Relaxed structures from a DFT study of Be in place of Al at the 180° domain wall on (10-10) in wurtzite AlN

They can include metastable forms and reference structures, such as a clean host or a free molecule. Learned potentials proposed many of the starting structures, and made any amorphous part.

The defect with the wall at one place (Al215BeN216, charge -1), relaxed in r2SCAN+rVV10:
432
Lattice="14.9181 0 0 0 12.4148 0 -0.0006 1.5534 24.2525" pbc="T T T"
N 2.71 2.243 0.938
Al 4.63 2.243 0.946
N 7.683 2.243 0.938
Al 9.604 2.243 0.946
N 12.655 2.243 0.938
Al 14.576 2.243 0.946
N 2.71 5.346 0.939
Al 4.63 5.346 0.946
N 7.683 5.346 0.939
Al 9.604 5.346 0.946
N 12.655 5.346 0.938
Al 14.576 5.346 0.946
N 2.71 8.45 0.939
Al 4.63 8.45 0.946
N 7.683 8.45 0.939
Al 9.604 8.45 0.946
N 12.655 8.45 0.938
Al 14.576 8.451 0.946
N 2.71 11.554 0.938
Al 4.63 11.554 0.946
N 7.683 11.554 0.938
Al 9.604 11.554 0.946
N 12.655 11.554 0.938
Al 14.576 11.554 0.947
N 0.24 0.691 1.815
Al 2.128 0.691 1.804
N 5.213 0.691 1.814
Al 7.101 0.691 1.804
N 10.186 0.691 1.814
Al 12.074 0.691 1.804
N 0.24 3.794 1.814
Al 2.128 3.794 1.803
N 5.213 3.795 1.813
Al 7.102 3.794 1.803
N 10.186 3.794 1.814
Al 12.074 3.794 1.804
N 0.24 6.899 1.814
Al 2.128 6.899 1.803
N 5.213 6.898 1.813
Al 7.101 6.899 1.803
N 10.186 6.898 1.814
Al 12.074 6.899 1.804
N 0.24 10.002 1.815
Al 2.128 10.002 1.804
N 5.213 10.002 1.814
Al 7.101 10.002 1.804
N 10.186 10.002 1.814
Al 12.074 10.002 1.804
N 2.719 0.691 3.601
Al 4.615 0.691 3.612
N 7.692 0.691 3.602
Al 9.59 0.691 3.613
N 12.664 0.691 3.602
Al 14.561 0.69 3.615
N 2.719 3.794 3.601
Al 4.616 3.794 3.611
N 7.693 3.794 3.602
Al 9.59 3.794 3.613
N 12.664 3.794 3.602
Al 14.561 3.793 3.614
N 2.719 6.899 3.601
Al 4.615 6.899 3.611
N 7.693 6.899 3.602
Al 9.59 6.899 3.613
N 12.664 6.899 3.602
Al 14.561 6.9 3.614
N 2.719 10.003 3.601
Al 4.615 10.003 3.612
N 7.692 10.003 3.602
Al 9.59 10.003 3.613
N 12.664 10.002 3.602
Al 14.561 10.003 3.615
N 0.232 2.242 4.501
Al 2.128 2.242 4.495
N 5.206 2.243 4.498
Al 7.103 2.242 4.495
N 10.179 2.243 4.5
Al 12.076 2.242 4.497
N 0.233 5.347 4.498
Al 2.129 5.347 4.493
N 5.206 5.347 4.497
Al 7.103 5.347 4.493
N 10.179 5.347 4.499
Al 12.076 5.347 4.495
N 0.232 8.451 4.501
Al 2.128 8.451 4.495
N 5.206 8.45 4.498
Al 7.103 8.451 4.495
N 10.179 8.451 4.5
Al 12.076 8.451 4.497
N 0.232 11.554 4.502
Al 2.128 11.554 4.497
N 5.206 11.554 4.498
Al 7.102 11.554 4.496
N 10.179 11.554 4.5
Al 12.076 11.554 4.497
N 2.725 2.243 6.286
Al 4.612 2.242 6.301
N 7.7 2.242 6.287
Al 9.59 2.24 6.304
N 12.673 2.242 6.288
Al 14.562 2.238 6.31
N 2.728 5.347 6.284
Al 4.615 5.347 6.3
N 7.7 5.347 6.286
Al 9.589 5.347 6.303
N 12.672 5.347 6.287
Al 14.561 5.347 6.303
N 2.725 8.451 6.286
Al 4.612 8.452 6.301
N 7.701 8.452 6.287
Al 9.59 8.453 6.304
N 12.673 8.451 6.288
Al 14.562 8.455 6.31
N 2.723 11.554 6.287
Al 4.609 11.554 6.302
N 7.7 11.554 6.288
Al 9.59 11.554 6.306
N 12.673 11.554 6.287
Al 14.563 11.554 6.313
N 0.222 0.69 7.174
Al 2.137 0.691 7.166
N 5.195 0.691 7.158
Al 7.113 0.691 7.16
N 10.173 0.691 7.164
Al 12.097 0.689 7.167
N 0.225 3.796 7.16
Al 2.143 3.795 7.157
N 5.198 3.795 7.159
Al 7.117 3.794 7.157
N 10.17 3.795 7.162
Al 12.091 3.794 7.16
N 0.225 6.898 7.16
Al 2.143 6.899 7.157
N 5.198 6.899 7.159
Al 7.117 6.899 7.157
N 10.17 6.899 7.162
Al 12.091 6.9 7.16
N 0.222 10.003 7.174
Al 2.137 10.003 7.166
N 5.195 10.003 7.158
Al 7.113 10.003 7.16
N 10.173 10.003 7.164
Al 12.097 10.005 7.167
N 2.252 0.695 9.031
Al 5.28 0.687 9.043
N 7.206 0.692 9.034
Al 10.277 0.686 9.048
N 12.191 0.685 9.04
Al 0.326 3.791 9.045
N 2.247 3.797 9.03
Al 5.295 3.794 9.042
N 7.216 3.795 9.033
Al 10.27 3.792 9.044
N 12.188 3.794 9.035
Al 0.326 6.903 9.045
N 2.247 6.897 9.03
Al 5.295 6.9 9.041
N 7.216 6.899 9.033
Al 10.27 6.902 9.044
N 12.188 6.9 9.035
N 2.252 9.999 9.031
Al 5.28 10.007 9.043
N 7.206 10.002 9.034
Al 10.277 10.008 9.048
N 12.191 10.009 9.04
Al 0.328 0.666 9.08
Al 0.328 10.028 9.08
Al 2.82 2.241 9.9
N 4.711 2.246 9.906
Al 7.793 2.24 9.899
N 9.683 2.241 9.908
Al 12.778 2.237 9.9
N 14.661 2.245 9.903
Al 2.824 5.347 9.898
N 4.714 5.347 9.906
Al 7.797 5.347 9.898
N 9.685 5.347 9.907
Al 12.773 5.347 9.899
N 14.66 5.347 9.904
N 4.711 8.448 9.906
N 14.661 8.449 9.903
Al 2.82 8.453 9.9
Al 7.793 8.454 9.899
N 9.683 8.453 9.908
Al 12.778 8.457 9.9
Al 2.787 11.554 9.931
N 4.697 11.554 9.907
Al 7.787 11.554 9.9
N 9.672 11.554 9.908
Al 12.818 11.554 9.925
N 14.684 11.554 9.96
Al 0.336 2.2 11.704
N 2.236 2.247 11.693
Al 5.298 2.239 11.704
N 7.197 2.244 11.696
Al 10.291 2.236 11.703
N 12.183 2.235 11.697
Al 0.338 5.347 11.701
N 2.235 5.347 11.695
Al 5.308 5.347 11.703
N 7.205 5.347 11.696
Al 10.287 5.347 11.702
N 12.181 5.347 11.697
N 2.235 8.447 11.693
Al 0.336 8.494 11.704
Al 5.298 8.456 11.704
N 7.197 8.45 11.696
Al 10.291 8.458 11.703
N 12.183 8.459 11.697
Be 0.369 11.554 11.706
N 2.189 11.554 11.697
Al 5.288 11.555 11.702
N 7.191 11.554 11.696
Al 10.282 11.554 11.701
N 12.157 11.554 11.694
Al 2.815 3.791 12.586
N 4.718 3.797 12.592
Al 7.792 3.793 12.587
N 9.692 3.793 12.589
Al 12.773 3.787 12.584
N 14.669 3.788 12.585
Al 2.815 6.904 12.586
N 4.717 6.897 12.592
Al 7.792 6.901 12.587
N 9.692 6.901 12.589
Al 12.773 6.907 12.584
N 14.669 6.907 12.585
Al 2.779 10.028 12.575
N 4.703 10.002 12.592
Al 7.783 10.004 12.588
N 9.679 10.003 12.591
Al 12.815 10.027 12.573
N 14.691 10.05 12.563
Al 2.779 13.081 12.575
N 4.704 13.107 12.592
Al 7.783 13.105 12.588
N 9.679 13.106 12.591
Al 12.815 13.081 12.573
N 14.691 13.059 12.563
Al 0.333 10.023 14.341
Al 0.333 13.086 14.341
Al 0.335 3.788 14.375
N 2.234 3.796 14.384
Al 5.305 3.794 14.382
N 7.205 3.795 14.383
Al 10.284 3.793 14.38
N 12.18 3.794 14.381
Al 0.335 6.906 14.375
N 2.234 6.899 14.384
Al 5.305 6.9 14.382
N 7.205 6.899 14.383
Al 10.284 6.901 14.38
N 12.18 6.9 14.381
N 2.235 10.003 14.388
Al 5.295 10.004 14.378
N 7.197 10.003 14.384
Al 10.288 10.005 14.374
N 12.181 10.005 14.374
N 2.235 13.106 14.388
Al 5.295 13.106 14.378
N 7.197 13.107 14.384
Al 10.288 13.104 14.374
N 12.181 13.104 14.374
Al 2.817 2.239 15.272
N 4.718 2.245 15.281
Al 7.792 2.241 15.274
N 9.691 2.242 15.276
Al 12.774 2.236 15.266
N 14.669 2.235 15.271
Al 2.82 5.347 15.274
N 4.72 5.347 15.281
Al 7.794 5.347 15.274
N 9.693 5.347 15.277
Al 12.77 5.347 15.271
N 14.667 5.347 15.274
N 4.718 8.449 15.281
Al 2.817 8.456 15.272
Al 7.793 8.454 15.274
N 9.691 8.453 15.277
Al 12.774 8.458 15.266
N 14.669 8.46 15.271
Al 2.815 11.555 15.273
N 4.717 11.555 15.283
Al 7.79 11.555 15.273
N 9.69 11.555 15.276
Al 12.773 11.555 15.268
N 14.665 11.555 15.283
Al 0.335 2.239 17.058
N 2.234 2.244 17.072
Al 5.307 2.244 17.068
N 7.206 2.244 17.071
Al 10.283 2.242 17.064
N 12.18 2.243 17.066
Al 0.336 5.348 17.063
N 2.234 5.348 17.071
Al 5.308 5.348 17.069
N 7.207 5.348 17.071
Al 10.283 5.347 17.066
N 12.18 5.348 17.068
Al 0.335 8.456 17.058
N 2.234 8.451 17.072
Al 5.307 8.451 17.068
N 7.206 8.451 17.071
Al 10.283 8.452 17.064
N 12.18 8.452 17.066
Al 0.336 11.555 17.062
N 2.235 11.555 17.075
Al 5.306 11.555 17.068
N 7.205 11.555 17.071
Al 10.281 11.555 17.064
N 12.178 11.555 17.069
Al 2.821 3.795 17.962
N 4.721 3.796 17.968
Al 7.796 3.795 17.962
N 9.694 3.795 17.965
Al 12.77 3.794 17.958
N 14.667 3.794 17.963
Al 2.821 6.9 17.962
N 4.721 6.899 17.968
Al 7.796 6.9 17.962
N 9.694 6.9 17.965
Al 12.77 6.901 17.958
N 14.667 6.901 17.963
Al 2.821 10.003 17.962
N 4.72 10.003 17.969
Al 7.795 10.003 17.962
N 9.693 10.003 17.966
Al 12.769 10.004 17.959
N 14.666 10.003 17.968
Al 2.821 13.107 17.962
N 4.72 13.107 17.969
Al 7.795 13.106 17.962
N 9.693 13.107 17.966
Al 12.769 13.106 17.959
N 14.666 13.106 17.968
Al 0.335 3.795 19.755
N 2.234 3.796 19.759
Al 5.307 3.796 19.759
N 7.207 3.796 19.759
Al 10.281 3.795 19.756
N 12.18 3.796 19.756
Al 0.335 6.9 19.755
N 2.234 6.899 19.759
Al 5.307 6.899 19.759
N 7.207 6.899 19.759
Al 10.281 6.9 19.756
N 12.18 6.9 19.756
Al 0.335 10.003 19.756
N 2.234 10.003 19.76
Al 5.307 10.003 19.759
N 7.207 10.003 19.759
Al 10.281 10.003 19.756
N 12.18 10.003 19.757
Al 0.335 13.107 19.756
N 2.234 13.107 19.76
Al 5.307 13.107 19.759
N 7.207 13.107 19.759
Al 10.281 13.107 19.756
N 12.18 13.107 19.757
Al 2.825 2.244 20.648
Al 7.798 2.244 20.648
Al 12.771 2.244 20.646
Al 2.825 5.348 20.647
Al 7.799 5.348 20.647
Al 12.771 5.348 20.645
Al 2.825 8.451 20.648
Al 7.798 8.451 20.648
Al 12.771 8.452 20.646
Al 2.825 11.555 20.648
Al 7.798 11.555 20.648
Al 12.771 11.555 20.646
N 4.721 2.244 20.657
N 9.694 2.244 20.655
N 14.667 2.244 20.655
N 4.721 5.348 20.656
N 9.694 5.348 20.654
N 14.667 5.348 20.653
N 4.721 8.451 20.657
N 9.694 8.451 20.655
N 14.667 8.451 20.655
N 4.721 11.555 20.657
N 9.694 11.555 20.655
N 14.666 11.555 20.656
N 2.227 2.244 22.444
N 7.2 2.244 22.444
N 12.173 2.244 22.443
N 2.227 5.348 22.444
N 7.2 5.348 22.444
N 12.173 5.348 22.442
N 2.227 8.451 22.444
N 7.2 8.451 22.444
N 12.173 8.451 22.443
N 2.227 11.555 22.444
N 7.2 11.555 22.444
N 12.172 11.555 22.443
Al 0.338 2.244 22.453
Al 5.311 2.244 22.454
Al 10.284 2.244 22.453
Al 0.338 5.348 22.452
Al 5.311 5.348 22.454
Al 10.284 5.348 22.453
Al 0.338 8.451 22.453
Al 5.311 8.451 22.454
Al 10.284 8.452 22.453
Al 0.338 11.555 22.453
Al 5.311 11.555 22.454
Al 10.284 11.555 22.453
Al 2.809 3.796 23.312
N 4.73 3.796 23.319
Al 7.783 3.796 23.312
N 9.703 3.796 23.319
Al 12.755 3.796 23.311
N 14.675 3.796 23.319
Al 2.809 6.9 23.312
N 4.73 6.899 23.32
Al 7.783 6.9 23.312
N 9.703 6.899 23.319
Al 12.755 6.9 23.312
N 14.675 6.899 23.319
Al 2.809 10.004 23.312
N 4.73 10.003 23.32
Al 7.783 10.003 23.312
N 9.703 10.003 23.319
Al 12.755 10.004 23.312
N 14.675 10.003 23.319
Al 2.809 13.107 23.312
N 4.73 13.107 23.32
Al 7.783 13.107 23.312
N 9.703 13.107 23.319
Al 12.755 13.107 23.312
N 14.675 13.107 23.319

The defect with the wall at one place (Al215BeN216, charge -1), relaxed in r2SCAN+rVV10:
432
Lattice="14.9181 0 0 0 12.4148 0 -0.0006 1.5534 24.2525" pbc="T T T"
N 2.709 2.243 0.939
Al 4.629 2.243 0.947
N 7.682 2.243 0.938
Al 9.603 2.243 0.945
N 12.654 2.243 0.937
Al 14.575 2.243 0.946
N 2.709 5.346 0.94
Al 4.629 5.346 0.947
N 7.682 5.346 0.938
Al 9.603 5.346 0.945
N 12.655 5.346 0.937
Al 14.575 5.346 0.946
N 2.709 8.45 0.939
Al 4.629 8.45 0.947
N 7.682 8.45 0.938
Al 9.603 8.45 0.945
N 12.654 8.45 0.937
Al 14.575 8.451 0.946
N 2.709 11.554 0.939
Al 4.629 11.554 0.947
N 7.682 11.554 0.938
Al 9.602 11.554 0.945
N 12.654 11.554 0.937
Al 14.575 11.554 0.946
N 0.238 0.691 1.815
Al 2.127 0.691 1.806
N 5.212 0.691 1.815
Al 7.1 0.691 1.804
N 10.185 0.691 1.813
Al 12.073 0.691 1.803
N 0.239 3.794 1.814
Al 2.127 3.794 1.806
N 5.212 3.794 1.815
Al 7.1 3.794 1.804
N 10.185 3.795 1.813
Al 12.073 3.794 1.803
N 0.239 6.899 1.814
Al 2.127 6.899 1.806
N 5.212 6.898 1.815
Al 7.1 6.898 1.804
N 10.185 6.898 1.813
Al 12.073 6.898 1.803
N 0.238 10.002 1.815
Al 2.127 10.002 1.806
N 5.212 10.002 1.815
Al 7.1 10.002 1.804
N 10.185 10.002 1.813
Al 12.073 10.002 1.804
N 2.716 0.691 3.603
Al 4.612 0.691 3.612
N 7.69 0.691 3.602
Al 9.586 0.691 3.61
N 12.662 0.691 3.601
Al 14.558 0.69 3.613
N 2.716 3.794 3.603
Al 4.612 3.794 3.612
N 7.69 3.794 3.602
Al 9.586 3.794 3.61
N 12.662 3.794 3.6
Al 14.559 3.793 3.612
N 2.716 6.9 3.603
Al 4.612 6.899 3.612
N 7.69 6.899 3.602
Al 9.586 6.899 3.61
N 12.662 6.899 3.601
Al 14.558 6.9 3.612
N 2.716 10.003 3.603
Al 4.612 10.003 3.612
N 7.69 10.002 3.602
Al 9.586 10.002 3.61
N 12.662 10.002 3.601
Al 14.558 10.003 3.613
N 0.23 2.242 4.502
Al 2.128 2.241 4.503
N 5.203 2.243 4.5
Al 7.102 2.242 4.499
N 10.176 2.243 4.497
Al 12.076 2.243 4.499
N 0.23 5.347 4.498
Al 2.129 5.347 4.499
N 5.204 5.347 4.498
Al 7.103 5.347 4.498
N 10.176 5.347 4.498
Al 12.076 5.347 4.497
N 0.23 8.451 4.502
Al 2.128 8.452 4.503
N 5.203 8.451 4.5
Al 7.102 8.451 4.499
N 10.176 8.45 4.497
Al 12.076 8.451 4.499
N 0.229 11.554 4.502
Al 2.128 11.554 4.503
N 5.203 11.554 4.5
Al 7.102 11.554 4.5
N 10.176 11.554 4.498
Al 12.076 11.554 4.5
N 2.715 2.24 6.294
Al 4.613 2.24 6.299
N 7.69 2.242 6.29
Al 9.59 2.242 6.296
N 12.662 2.243 6.289
Al 14.562 2.237 6.305
N 2.717 5.347 6.29
Al 4.615 5.347 6.297
N 7.69 5.347 6.29
Al 9.59 5.347 6.296
N 12.662 5.347 6.288
Al 14.561 5.347 6.297
N 2.715 8.454 6.294
Al 4.613 8.453 6.299
N 7.69 8.451 6.29
Al 9.59 8.452 6.296
N 12.662 8.45 6.289
Al 14.562 8.456 6.305
N 2.715 11.554 6.292
Al 4.612 11.554 6.3
N 7.69 11.554 6.291
Al 9.59 11.554 6.297
N 12.661 11.554 6.289
Al 14.561 11.554 6.307
N 0.225 0.689 7.198
Al 2.119 0.686 7.198
N 5.202 0.691 7.19
Al 7.097 0.691 7.187
N 10.177 0.692 7.185
Al 12.076 0.691 7.188
N 0.23 3.796 7.185
Al 2.125 3.793 7.184
N 5.204 3.795 7.186
Al 7.099 3.794 7.184
N 10.176 3.795 7.186
Al 12.073 3.794 7.183
N 0.23 6.898 7.185
Al 2.125 6.9 7.185
N 5.204 6.899 7.186
Al 7.099 6.899 7.184
N 10.176 6.899 7.186
Al 12.073 6.899 7.184
N 0.225 10.005 7.197
Al 2.119 10.008 7.198
N 5.202 10.003 7.19
Al 7.097 10.003 7.187
N 10.177 10.002 7.185
Al 12.076 10.003 7.188
N 2.714 0.682 8.985
Al 4.597 0.684 8.994
N 7.701 0.692 8.975
Al 9.59 0.69 8.989
N 12.667 0.692 8.974
Al 14.564 0.667 9.026
N 2.725 3.795 8.973
Al 4.611 3.793 8.988
N 7.699 3.794 8.975
Al 9.588 3.793 8.99
N 12.67 3.796 8.973
Al 14.561 3.791 8.99
N 2.725 6.899 8.973
Al 4.611 6.901 8.988
N 7.699 6.899 8.975
Al 9.588 6.901 8.99
N 12.671 6.898 8.973
Al 14.561 6.903 8.99
N 2.714 10.012 8.985
Al 4.597 10.01 8.994
N 7.701 10.002 8.975
Al 9.59 10.004 8.989
N 12.667 10.001 8.974
Al 14.564 10.027 9.026
N 0.222 2.247 9.846
Al 2.137 2.239 9.846
N 5.193 2.241 9.846
Al 7.111 2.241 9.845
N 10.171 2.244 9.85
Al 12.095 2.24 9.846
N 0.222 5.347 9.846
Al 2.141 5.347 9.844
N 5.197 5.347 9.848
Al 7.115 5.347 9.844
N 10.17 5.347 9.849
Al 12.092 5.347 9.844
N 0.222 8.447 9.847
Al 2.137 8.455 9.846
N 5.193 8.453 9.846
Al 7.111 8.453 9.845
Al 12.095 8.454 9.846
N 5.202 11.554 9.845
Al 7.114 11.554 9.847
N 10.166 11.554 9.845
N 10.171 8.45 9.85
N 0.197 11.554 9.911
Al 2.076 11.554 9.897
Al 12.102 11.554 9.857
Al 0.325 2.198 11.729
N 2.251 2.246 11.718
Al 5.283 2.24 11.727
N 7.207 2.245 11.721
Al 10.279 2.235 11.73
N 12.196 2.233 11.722
Al 0.323 5.347 11.726
N 2.245 5.347 11.72
Al 5.294 5.347 11.728
N 7.216 5.347 11.721
Al 10.274 5.347 11.728
N 12.193 5.347 11.722
N 2.251 8.448 11.718
N 7.207 8.449 11.721
Al 0.325 8.496 11.729
Al 5.283 8.454 11.727
Al 10.279 8.459 11.73
N 12.196 8.461 11.722
Be 0.377 11.554 11.736
N 2.229 11.554 11.734
Al 5.273 11.554 11.726
N 7.204 11.554 11.723
Al 10.264 11.554 11.727
N 12.156 11.554 11.724
Al 2.821 3.792 12.581
N 4.712 3.797 12.596
Al 7.798 3.793 12.581
N 9.687 3.793 12.593
Al 12.78 3.786 12.578
N 14.666 3.785 12.587
Al 2.821 6.902 12.581
N 4.712 6.897 12.596
Al 7.798 6.901 12.581
N 9.687 6.901 12.593
Al 12.78 6.908 12.578
N 14.666 6.909 12.587
Al 2.797 10.021 12.575
N 4.705 10.001 12.597
Al 7.788 10.003 12.583
N 9.672 10.001 12.594
Al 12.827 10.032 12.56
N 14.696 10.06 12.561
N 14.696 13.049 12.561
Al 2.796 13.087 12.575
N 4.705 13.108 12.597
Al 7.788 13.106 12.583
N 9.672 13.107 12.594
Al 12.827 13.077 12.56
Al 0.341 10.025 14.342
Al 0.341 13.084 14.342
Al 0.341 3.788 14.379
N 2.237 3.796 14.384
Al 5.311 3.794 14.386
N 7.208 3.795 14.383
Al 10.289 3.793 14.384
N 12.183 3.794 14.38
Al 0.341 6.907 14.379
N 2.237 6.898 14.384
Al 5.311 6.9 14.387
N 7.208 6.899 14.383
Al 10.289 6.901 14.384
N 12.183 6.9 14.38
N 2.24 10.002 14.39
Al 5.303 10.003 14.384
N 7.201 10.002 14.385
Al 10.295 10.005 14.376
N 12.188 10.006 14.37
N 2.24 13.107 14.39
Al 5.302 13.106 14.384
N 7.201 13.107 14.385
Al 10.295 13.104 14.376
N 12.187 13.103 14.37
Al 2.819 2.24 15.272
N 4.721 2.246 15.282
Al 7.795 2.241 15.272
N 9.695 2.241 15.276
Al 12.776 2.235 15.262
N 14.673 2.234 15.268
Al 2.822 5.347 15.273
N 4.723 5.347 15.281
Al 7.796 5.347 15.273
N 9.695 5.347 15.277
Al 12.772 5.347 15.268
N 14.67 5.347 15.273
N 4.721 8.449 15.282
Al 2.819 8.455 15.272
Al 7.795 8.453 15.272
N 9.695 8.453 15.276
Al 12.776 8.459 15.262
N 14.673 8.461 15.268
Al 2.819 11.555 15.272
N 4.721 11.554 15.283
Al 7.794 11.555 15.271
N 9.694 11.555 15.275
Al 12.777 11.555 15.264
N 14.67 11.554 15.282
Al 0.338 2.238 17.057
N 2.237 2.244 17.073
Al 5.31 2.244 17.069
N 7.209 2.244 17.071
Al 10.286 2.242 17.064
N 12.184 2.242 17.064
Al 0.338 5.348 17.063
N 2.237 5.347 17.071
Al 5.31 5.347 17.07
N 7.209 5.347 17.071
Al 10.285 5.347 17.066
N 12.183 5.348 17.067
Al 0.338 8.457 17.057
N 2.237 8.451 17.073
Al 5.31 8.451 17.069
N 7.209 8.451 17.071
Al 10.286 8.453 17.064
N 12.184 8.452 17.064
Al 0.339 11.555 17.061
N 2.238 11.555 17.075
Al 5.31 11.555 17.069
N 7.209 11.555 17.071
Al 10.285 11.555 17.063
N 12.181 11.555 17.066
Al 2.824 3.795 17.962
N 4.723 3.796 17.969
Al 7.798 3.795 17.962
N 9.696 3.795 17.965
Al 12.772 3.794 17.957
N 14.669 3.794 17.962
Al 2.824 6.9 17.962
N 4.723 6.899 17.969
Al 7.798 6.9 17.962
N 9.696 6.9 17.965
Al 12.772 6.901 17.957
N 14.669 6.901 17.962
Al 2.824 10.003 17.962
N 4.723 10.002 17.969
Al 7.798 10.003 17.962
N 9.695 10.003 17.965
Al 12.772 10.004 17.957
N 14.669 10.003 17.967
Al 2.824 13.107 17.962
N 4.723 13.107 17.969
Al 7.798 13.106 17.962
N 9.695 13.106 17.965
Al 12.772 13.105 17.957
N 14.669 13.106 17.967
Al 0.336 3.795 19.754
N 2.236 3.796 19.759
Al 5.309 3.796 19.759
N 7.209 3.796 19.759
Al 10.283 3.795 19.756
N 12.182 3.795 19.755
Al 0.336 6.9 19.754
N 2.236 6.899 19.759
Al 5.309 6.899 19.759
N 7.209 6.899 19.759
Al 10.283 6.9 19.756
N 12.182 6.9 19.755
Al 0.337 10.003 19.756
N 2.236 10.003 19.76
Al 5.309 10.003 19.759
N 7.209 10.003 19.759
Al 10.283 10.003 19.756
N 12.181 10.003 19.756
Al 0.337 13.107 19.756
N 2.236 13.107 19.76
Al 5.309 13.107 19.759
N 7.209 13.107 19.759
Al 10.283 13.106 19.756
N 12.181 13.107 19.756
Al 2.826 2.244 20.648
Al 7.8 2.244 20.647
Al 12.773 2.244 20.645
Al 2.826 5.348 20.648
Al 7.8 5.348 20.647
Al 12.773 5.348 20.644
Al 2.826 8.451 20.648
Al 7.8 8.451 20.647
Al 12.773 8.452 20.645
Al 2.826 11.555 20.648
Al 7.799 11.555 20.647
Al 12.772 11.555 20.645
N 4.722 2.244 20.657
N 9.695 2.244 20.654
N 14.668 2.244 20.655
N 4.722 5.348 20.657
N 9.696 5.348 20.654
N 14.668 5.348 20.653
N 4.722 8.451 20.657
N 9.695 8.451 20.654
N 14.668 8.451 20.655
N 4.722 11.555 20.657
N 9.695 11.555 20.655
N 14.668 11.555 20.655
N 2.227 2.244 22.444
N 7.2 2.244 22.443
N 12.173 2.244 22.442
N 2.227 5.348 22.444
N 7.2 5.348 22.443
N 12.173 5.348 22.441
N 2.227 8.451 22.445
N 7.2 8.451 22.443
N 12.173 8.451 22.442
N 2.227 11.555 22.444
N 7.2 11.555 22.444
N 12.173 11.555 22.442
Al 0.339 2.244 22.453
Al 5.311 2.244 22.455
Al 10.285 2.244 22.452
Al 0.339 5.348 22.452
Al 5.311 5.348 22.455
Al 10.285 5.348 22.452
Al 0.339 8.451 22.453
Al 5.311 8.451 22.455
Al 10.285 8.452 22.453
Al 0.339 11.555 22.453
Al 5.311 11.555 22.455
Al 10.284 11.555 22.453
Al 2.809 3.796 23.313
N 4.73 3.796 23.32
Al 7.782 3.796 23.312
N 9.703 3.796 23.318
Al 12.755 3.796 23.311
N 14.675 3.796 23.318
Al 2.809 6.9 23.313
N 4.73 6.899 23.321
Al 7.782 6.9 23.312
N 9.703 6.899 23.318
Al 12.755 6.9 23.311
N 14.676 6.899 23.319
Al 2.809 10.003 23.313
N 4.73 10.003 23.32
Al 7.782 10.003 23.312
N 9.703 10.003 23.318
Al 12.755 10.003 23.311
N 14.676 10.003 23.319
Al 2.809 13.107 23.313
N 4.73 13.107 23.32
Al 7.782 13.107 23.312
N 9.703 13.107 23.318
Al 12.755 13.107 23.311
N 14.675 13.107 23.319
